Relaxed point defects in Sc3N8Ti4Mn2In2 (P-3m1)

Each is one defect in a periodic cell, named by the atoms that it adds and removes. Nearby atoms may have rearranged, and its site needn't be the most stable one. Unless it was free, the lattice is the bulk crystal's, which may come from another functional.

One In vacancy (In15Mn16N64Sc24Ti32, net moment 0.7 μB), relaxed in r2SCAN:
151
Lattice="6.159 5.2986 0.0023 18.4771 5.2986 0.0023 1.5398 2.6378 -27.4767" pbc="T T T"
N 4.62 4.405 -26.146
N 7.699 4.405 -26.146
N 9.239 7.054 -26.145
N 12.319 7.054 -26.145
N 15.398 7.054 -26.145
N 16.938 9.703 -26.144
N 20.018 9.703 -26.144
N 24.637 12.353 -26.143
Ti 3.081 3.52 -24.95
Ti 7.7 6.17 -24.949
Ti 10.78 6.17 -24.949
Ti 13.859 6.169 -24.949
Ti 12.32 8.819 -24.948
Ti 15.399 8.819 -24.948
Ti 18.479 8.819 -24.948
Ti 23.098 11.468 -24.947
N 6.159 5.281 -23.755
N 9.239 5.281 -23.755
N 10.779 7.93 -23.754
N 13.858 7.93 -23.754
N 16.938 7.93 -23.754
N 20.017 7.93 -23.753
N 18.478 10.579 -23.753
N 21.557 10.58 -23.753
Sc 4.619 4.399 -22.427
Sc 7.699 4.399 -22.427
Sc 9.238 7.049 -22.426
Sc 12.318 7.048 -22.426
Sc 15.398 7.048 -22.426
Sc 16.938 9.698 -22.425
Sc 20.017 9.697 -22.423
Sc 24.636 12.347 -22.423
N 3.081 3.516 -21.083
N 6.159 3.514 -21.084
N 7.699 6.165 -21.083
N 10.778 6.166 -21.081
N 13.858 6.164 -21.081
N 15.398 8.812 -21.081
N 18.477 8.815 -21.08
N 23.098 11.464 -21.079
Ti 6.157 5.243 -19.898
Ti 9.241 5.243 -19.898
Ti 12.317 5.247 -19.895
Ti 10.78 7.894 -19.897
Ti 13.858 7.894 -19.895
Ti 16.936 7.894 -19.896
Ti 20.017 7.892 -19.892
Ti 21.558 10.546 -19.893
N 4.625 4.398 -18.693
N 7.698 4.386 -18.697
N 9.233 7.045 -18.684
N 12.318 7.037 -18.687
N 15.397 7.037 -18.687
N 18.482 7.046 -18.684
N 16.93 9.697 -18.69
N 20.016 9.687 -18.687
Mn 6.171 3.448 -17.578
Mn 3.094 3.469 -17.584
Mn 7.699 6.101 -17.596
Mn 10.769 6.115 -17.57
Mn 13.859 6.087 -17.562
Mn 15.387 8.746 -17.574
Mn 18.463 8.768 -17.579
Mn 23.107 11.413 -17.568
In 4.615 2.698 -15.206
In 12.341 5.236 -15.193
In 6.208 5.427 -15.227
In 9.193 5.434 -15.223
In 13.858 7.973 -15.186
In 16.939 7.979 -15.2
In 21.522 10.53 -15.198
In 20.018 7.94 -13.739
In 4.62 2.604 -12.28
In 12.366 5.149 -12.256
In 9.217 5.348 -12.287
In 6.195 5.353 -12.28
In 13.859 7.909 -12.291
In 16.942 7.886 -12.275
In 21.509 10.455 -12.251
Mn 3.094 1.819 -9.902
Mn 7.7 4.5 -9.918
Mn 10.789 4.471 -9.911
Mn 12.33 7.139 -9.904
Mn 15.387 7.139 -9.903
Mn 18.464 7.118 -9.897
Mn 20.018 9.784 -9.882
Mn 23.087 9.77 -9.908
N 6.161 3.549 -8.793
N 9.241 3.549 -8.793
N 7.701 6.197 -8.791
N 10.787 6.188 -8.789
N 13.86 6.2 -8.783
N 16.933 6.188 -8.787
N 18.484 8.84 -8.794
N 21.553 8.839 -8.795
Ti 4.622 2.692 -7.584
Ti 6.16 5.339 -7.585
Ti 9.242 5.34 -7.586
Ti 12.317 5.343 -7.583
Ti 15.402 5.344 -7.583
Ti 13.859 7.991 -7.583
Ti 16.938 7.99 -7.581
Ti 20.019 7.992 -7.586
N 3.082 1.771 -6.4
N 7.7 4.422 -6.399
N 10.781 4.42 -6.399
N 12.319 7.072 -6.397
N 15.399 7.072 -6.397
N 18.477 7.07 -6.397
N 20.018 9.719 -6.396
N 23.097 9.719 -6.397
Sc 1.541 0.889 -5.057
Sc 6.16 3.538 -5.054
Sc 9.241 3.538 -5.055
Sc 10.78 6.187 -5.053
Sc 13.859 6.187 -5.053
Sc 16.939 6.187 -5.053
Sc 18.479 8.836 -5.053
Sc 21.558 8.836 -5.053
N 4.621 2.656 -3.726
N 7.7 2.656 -3.726
N 6.16 5.305 -3.725
N 9.239 5.305 -3.725
N 12.319 5.305 -3.725
N 15.399 5.305 -3.725
N 16.938 7.954 -3.724
N 20.018 7.954 -3.725
Ti 3.079 1.767 -2.533
Ti 7.699 4.416 -2.531
Ti 10.779 4.416 -2.531
Ti 13.858 4.416 -2.532
Ti 12.318 7.065 -2.53
Ti 15.398 7.066 -2.53
Ti 18.477 7.066 -2.53
Ti 23.096 9.715 -2.529
N 1.541 0.882 -1.337
N 6.16 3.532 -1.335
N 9.239 3.532 -1.335
N 10.78 6.181 -1.334
N 13.859 6.181 -1.334
N 16.938 6.181 -1.334
N 18.478 8.83 -1.333
N 21.558 8.83 -1.333
Sc 4.62 2.649 -0.002
Sc 7.699 2.649 -0.002
Sc 6.16 5.299 -0.001
Sc 9.239 5.299 -0.001
Sc 12.319 5.299 -0.001
Sc 15.398 5.299 -0.001
Sc 16.938 7.948 0
Sc 20.018 7.948 0
